Relaxed structures: R-3m Ba3V2O8(01-12) on R-3m Ba3Nb2O8(01-12)

1 cell of Ba3V2O8(01-12) on 1 of Ba3Nb2O8(01-12), with [2-1-10] along [2-1-10]; the film is strained by +4.4% and +1.1% in the plane and −1.7% along its normal. The learned potential PET-MAD placed the film on the substrate, for up to three pairs of terminations. DFT then relaxed up to 6 Å on each side of the interface, with the rest of the substrate held and the rest of the film rigid, and the same atoms of each slab alone.

The interface (24 Ba, 8 Nb, 64 O and 8 V atoms), relaxed in r2SCAN+rVV10:
104
Lattice="6.0061 0 0 0 7.9162 0 0 0 50.4" pbc="T T F"
O 5.458 5.894 6.979
Ba 3.135 4.947 7.555
O 5.462 0.85 7.946
Nb 5.957 7.051 8.312
O 1.791 6.821 8.78
O 1.66 3.398 9.144
O 4.47 3.591 9.276
Ba 3.26 1.135 9.422
O 4.791 6.671 9.724
Nb 0.084 3.256 10.128
O 5.942 1.651 11.026
Ba 3.021 5.156 11.17
O 0.237 4.549 11.443
O 2.933 7.822 11.78
Ba 6.002 7.215 12.135
O 3.044 2.883 12.336
Nb 3.003 1.216 13.101
O 1.495 5.683 13.813
O 4.511 5.683 13.813
Ba 0 3.359 13.985
O 1.495 1.036 14.157
O 4.511 1.036 14.157
Nb 3.003 5.503 14.869
O 3.003 3.849 15.675
Ba 0 7.45 15.849
O 3.003 6.827 16.161
O 0 2.17 16.485
Ba 3.003 1.547 16.797
O 0 5.148 16.971
Nb 0 3.494 17.777
O 1.508 0.045 18.489
O 4.498 0.045 18.489
Ba 3.003 5.638 18.661
O 1.508 3.314 18.833
O 4.498 3.314 18.833
Nb 0 7.781 19.545
O 0.006 6.109 20.302
Ba 3.002 1.795 20.508
O 0.012 1.173 20.853
O 2.977 4.439 21.183
Ba 6.005 3.829 21.444
O 3.044 7.397 21.605
Nb 2.994 5.774 22.461
O 4.475 2.357 23.111
O 1.449 2.353 23.182
Ba 5.956 0.027 23.416
O 1.491 5.615 23.537
O 4.488 5.58 23.543
Nb 2.988 2.13 24.176
O 3.038 0.42 24.841
Ba 5.995 4.014 25.203
O 3.016 3.409 25.519
O 5.999 6.694 25.896
O 0.005 1.521 26.125
Ba 2.993 6.122 26.069
V 0 0.066 27.014
O 1.411 4.527 27.753
O 4.585 4.53 27.764
Ba 3 2.267 27.979
O 1.406 7.872 28.011
O 4.605 7.88 28.019
V 6.005 4.381 28.725
O 0.001 2.876 29.521
Ba 3.009 6.155 29.698
O 0.002 5.628 29.892
O 3.004 0.952 30.348
Ba 0.004 0.425 30.476
O 3.001 3.691 30.674
V 3.004 2.209 31.504
O 1.588 6.639 32.148
O 4.42 6.638 32.147
Ba 0.004 4.354 32.318
O 1.586 2.067 32.489
O 4.422 2.073 32.49
V 3.004 6.501 33.136
O 3.003 5.011 33.944
Ba 0.002 0.371 34.146
O 3.003 7.717 34.331
O 0.005 3.13 34.74
Ba 3.003 2.56 34.928
O 6.003 5.836 35.136
V 0.001 4.342 35.939
O 1.417 0.855 36.582
O 4.591 0.856 36.583
Ba 3.007 6.487 36.753
O 1.419 4.206 36.925
O 4.589 4.2 36.924
V 0.001 0.718 37.571
O 0.023 7.141 38.369
Ba 3.047 2.486 38.659
O 5.958 1.953 38.755
O 3.14 5.217 39.208
Ba 0.01 4.708 39.298
O 2.95 0.007 39.626
V 3.05 6.418 40.43
O 1.566 3.075 40.943
Ba 0.199 0.615 41.059
O 1.554 6.162 41.258
O 4.531 6.276 41.316
O 4.426 2.813 41.503
V 2.783 2.692 42.158
O 2.347 1.142 42.604
Ba 0.055 4.561 42.769
O 2.491 3.783 43.413

The strained slab of R-3m Ba3V2O8(01-12) alone (12 Ba, 32 O and 8 V atoms), relaxed in r2SCAN+rVV10:
52
Lattice="6.0061 0 0 0 7.9162 0 0 0 32" pbc="T T F"
O 0.522 7.078 7.132
Ba 2.958 6.29 7.76
O 0.636 1.8 7.947
V 0.226 0.244 8.393
O 4.596 0.106 9.065
O 4.481 4.582 9.226
O 1.46 4.691 9.283
Ba 2.814 2.326 9.492
O 1.453 7.782 9.598
V 5.967 4.441 10.111
O 0.056 2.938 10.921
Ba 2.999 6.129 11.228
O 5.884 5.643 11.331
O 3.051 0.972 11.789
Ba 5.973 0.447 11.876
O 2.985 3.698 12.168
V 3.005 2.208 12.971
O 1.589 6.638 13.615
O 4.421 6.637 13.614
Ba 0.005 4.353 13.785
O 1.587 2.066 13.957
O 4.423 2.072 13.957
V 3.005 6.5 14.603
O 3.004 5.01 15.411
Ba 0.003 0.37 15.613
O 3.004 7.716 15.798
O 0.006 3.129 16.207
Ba 3.004 2.559 16.395
O 6.004 5.835 16.603
V 0.002 4.341 17.406
O 1.418 0.854 18.049
O 4.592 0.855 18.05
Ba 3.008 6.486 18.22
O 1.42 4.205 18.392
O 4.59 4.199 18.391
V 0.002 0.717 19.038
O 0.024 7.14 19.836
Ba 3.048 2.485 20.126
O 5.959 1.952 20.222
O 3.141 5.216 20.675
Ba 0.011 4.707 20.765
O 2.951 0.006 21.093
V 3.05 6.417 21.897
O 1.567 3.074 22.41
Ba 0.2 0.614 22.526
O 1.554 6.161 22.725
O 4.532 6.275 22.783
O 4.427 2.812 22.97
V 2.784 2.691 23.625
O 2.348 1.141 24.071
Ba 0.056 4.56 24.236
O 2.492 3.782 24.88
